Relaxed surfaces of CdHg3Pd4 (I4/mmm)

Miller indices refer to the conventional cell with roughly a = 4.3 Å, c = 14.8 Å. A slab's termination, or an adsorbate's site, needn't be the most stable one. Unless it was free, the lattice is the bulk crystal's, which may come from another functional.

A (114) slab (4 Cd, 12 Hg and 16 Pd atoms), relaxed in r2SCAN:
32
Lattice="6.0738 0 0 3.0369 9.6667 0 0 0 21.4896" pbc="T T F"
Hg 3.037 4.908 7.018
Hg 6.074 4.9 7.015
Hg 3.037 0.056 7.055
Cd 6.074 0.063 7.102
Pd 1.515 2.457 7.352
Pd 4.559 2.457 7.352
Pd 4.568 7.313 7.357
Pd 7.58 7.313 7.357
Pd 1.515 0.52 9.515
Pd 4.559 0.52 9.515
Pd 4.559 5.376 9.539
Pd 7.589 5.376 9.539
Hg 3.037 2.99 9.621
Hg 6.074 2.985 9.611
Hg 3.037 7.801 9.614
Cd 6.074 7.812 9.62
Hg 3.037 0.953 11.869
Hg 6.074 0.957 11.878
Cd 3.037 5.797 11.87
Hg 6.074 5.808 11.876
Pd 1.515 3.422 11.974
Pd 4.559 3.422 11.974
Pd 4.552 8.233 11.95
Pd 7.596 8.233 11.95
Pd 1.515 1.485 14.138
Pd 4.559 1.485 14.138
Pd 4.543 6.296 14.132
Pd 7.605 6.296 14.132
Hg 3.037 3.887 14.435
Cd 6.074 3.88 14.388
Hg 3.037 8.709 14.475
Hg 6.074 8.701 14.471

A (114) slab with H added as an adsorbate (4 Cd, 1 H, 12 Hg and 16 Pd atoms), relaxed in r2SCAN with the first 16 atoms held:
33
Lattice="6.0738 0 0 3.0369 9.6667 0 0 0 21.4896" pbc="T T F"
Hg 3.037 0.056 5.805
Hg 3.037 4.908 5.768
Hg 6.074 4.9 5.765
Cd 6.074 0.063 5.852
Pd 1.515 2.457 6.102
Pd 4.559 2.457 6.102
Pd 4.568 7.313 6.107
Pd 7.58 7.313 6.107
Pd 1.515 0.52 8.265
Pd 4.559 0.52 8.265
Pd 4.559 5.376 8.289
Pd 7.589 5.376 8.289
Hg 3.037 2.99 8.371
Hg 6.074 2.985 8.361
Hg 3.037 7.801 8.364
Cd 6.074 7.812 8.37
Hg 3.034 0.962 10.647
Hg 6.073 0.971 10.625
Cd 3.034 5.803 10.616
Hg 6.074 5.808 10.613
Pd 1.525 3.428 10.728
Pd 4.549 3.43 10.726
Pd 4.552 8.245 10.696
Pd 7.594 8.247 10.695
Pd 4.554 6.266 12.875
Pd 7.59 6.269 12.877
Pd 1.491 1.463 12.961
Pd 4.579 1.463 12.957
Hg 3.034 3.869 13.218
Cd 6.073 3.908 13.153
Hg 3.037 8.613 13.182
Hg 6.072 8.676 13.263
H 6.07 1.638 13.85

A (114) slab with O added as an adsorbate (4 Cd, 12 Hg, 1 O and 16 Pd atoms), relaxed in r2SCAN with the first 16 atoms held:
33
Lattice="6.0738 0 0 3.0369 9.6667 0 0 0 21.4896" pbc="T T F"
Hg 3.037 0.056 5.805
Hg 3.037 4.908 5.768
Hg 6.074 4.9 5.765
Cd 6.074 0.063 5.852
Pd 1.515 2.457 6.102
Pd 4.559 2.457 6.102
Pd 4.568 7.313 6.107
Pd 7.58 7.313 6.107
Pd 1.515 0.52 8.265
Pd 4.559 0.52 8.265
Pd 4.559 5.376 8.289
Pd 7.589 5.376 8.289
Hg 3.037 2.99 8.371
Hg 6.074 2.985 8.361
Hg 3.037 7.801 8.364
Cd 6.074 7.812 8.37
Hg 3.034 0.958 10.621
Hg 6.072 0.966 10.636
Cd 3.035 5.793 10.6
Hg 6.075 5.802 10.626
Pd 1.502 3.424 10.748
Pd 4.574 3.427 10.745
Pd 4.548 8.244 10.677
Pd 7.599 8.243 10.676
Pd 1.584 1.442 12.912
Pd 4.479 1.453 12.905
Pd 4.535 6.305 12.867
Pd 7.611 6.306 12.87
Hg 3.034 3.918 13.147
Hg 3.038 8.627 13.181
Hg 6.077 8.649 13.204
Cd 6.074 4.084 13.35
O 6.07 2.07 14.068

A (114) slab with O added as an adsorbate (4 Cd, 12 Hg, 1 O and 16 Pd atoms), relaxed in r2SCAN with the first 16 atoms held:
33
Lattice="6.0738 0 0 3.0369 9.6667 0 0 0 21.4896" pbc="T T F"
Hg 3.037 0.056 5.805
Hg 3.037 4.908 5.768
Hg 6.074 4.9 5.765
Cd 6.074 0.063 5.852
Pd 1.515 2.457 6.102
Pd 4.559 2.457 6.102
Pd 4.568 7.313 6.107
Pd 7.58 7.313 6.107
Pd 1.515 0.52 8.265
Pd 4.559 0.52 8.265
Pd 4.559 5.376 8.289
Pd 7.589 5.376 8.289
Hg 3.037 2.99 8.371
Hg 6.074 2.985 8.361
Hg 3.037 7.801 8.364
Cd 6.074 7.812 8.37
Hg 3.036 0.958 10.579
Hg 6.073 0.973 10.613
Cd 3.035 5.812 10.627
Pd 1.493 3.447 10.722
Pd 4.575 3.446 10.722
Hg 6.071 5.824 10.669
Pd 4.545 8.243 10.706
Pd 7.607 8.242 10.702
Pd 1.54 1.461 12.862
Pd 4.529 1.46 12.861
Pd 4.453 6.403 12.948
Pd 7.683 6.406 12.941
Hg 3.034 3.864 13.107
Hg 3.031 8.798 13.234
Cd 6.071 3.655 13.306
Hg 6.069 8.793 13.266
O 6.071 5.665 14.01
